Relaxed crystal structures

NaGd4S5 (I4/m), relaxed in r2SCAN:
{"group": "I4/m", "cell": {"a": 8.868, "c": 5.582}, "sites": [["Na", "2a", 0, 0, 0], ["Gd", "8h", 0.201, 0.397, 0], ["S", "2b", 0, 0, 0.5], ["S", "8h", 0.3015, 0.0987, 0]]}
